Relaxed crystal structures

Ca2CdSnTe4 (P4/mmm), relaxed in r2SCAN+rVV10:
{"group": "P4/mmm", "cell": {"a": 6.26, "c": 6.319}, "sites": [["Sn", "1a", 0, 0, 0], ["Cd", "1c", 0.5, 0.5, 0], ["Ca", "2e", 0, 0.5, 0.5], ["Te", "2f", 0, 0.5, 0], ["Te", "1b", 0, 0, 0.5], ["Te", "1d", 0.5, 0.5, 0.5]]}

Ca2PbSnTe4 (P4/mmm), relaxed in r2SCAN+rVV10:
{"group": "P4/mmm", "cell": {"a": 6.395, "c": 6.403}, "sites": [["Sn", "1a", 0, 0, 0], ["Pb", "1c", 0.5, 0.5, 0], ["Ca", "2e", 0, 0.5, 0.5], ["Te", "2f", 0, 0.5, 0], ["Te", "1b", 0, 0, 0.5], ["Te", "1d", 0.5, 0.5, 0.5]]}

CaSnTeSe (P4/mmm), relaxed in r2SCAN+rVV10:
{"group": "P4/mmm", "cell": {"a": 4.363, "c": 6.177}, "sites": [["Sn", "1a", 0, 0, 0], ["Ca", "1d", 0.5, 0.5, 0.5], ["Te", "1c", 0.5, 0.5, 0], ["Se", "1b", 0, 0, 0.5]]}

CaSnTe2 (I41/amd), relaxed in r2SCAN+rVV10:
{"group": "I4_1/amd", "origin": 1, "cell": {"a": 6.352, "c": 12.776}, "sites": [["Sn", "4a", 0, 0, 0], ["Ca", "4b", 0, 0, 0.5], ["Te", "8e", 0, 0, 0.2504]]}

CaSnTe2 (P4/nmm), relaxed in r2SCAN+rVV10:
{"group": "P4/nmm", "origin": 2, "cell": {"a": 4.48, "c": 25.452}, "sites": [["Sn", "2c", 0.25, 0.25, 0.0625], ["Te", "2c", 0.25, 0.25, 0.1878], ["Ca", "2c", 0.25, 0.25, 0.3133], ["Te", "2c", 0.25, 0.25, 0.4378], ["Ca", "2c", 0.25, 0.25, 0.5623], ["Te", "2c", 0.25, 0.25, 0.6876], ["Sn", "2c", 0.25, 0.25, 0.8137], ["Te", "2c", 0.25, 0.25, 0.9376]]}

CaSnTe2 (Cmcm), relaxed in r2SCAN+rVV10:
{"group": "Cmcm", "cell": {"a": 4.452, "b": 25.635, "c": 4.527}, "sites": [["Sn", "4c", 0, 0.432, 0.25], ["Te", "4c", 0, 0.3129, 0.25], ["Ca", "4c", 0, 0.187, 0.25], ["Te", "4c", 0, 0.0674, 0.25]]}
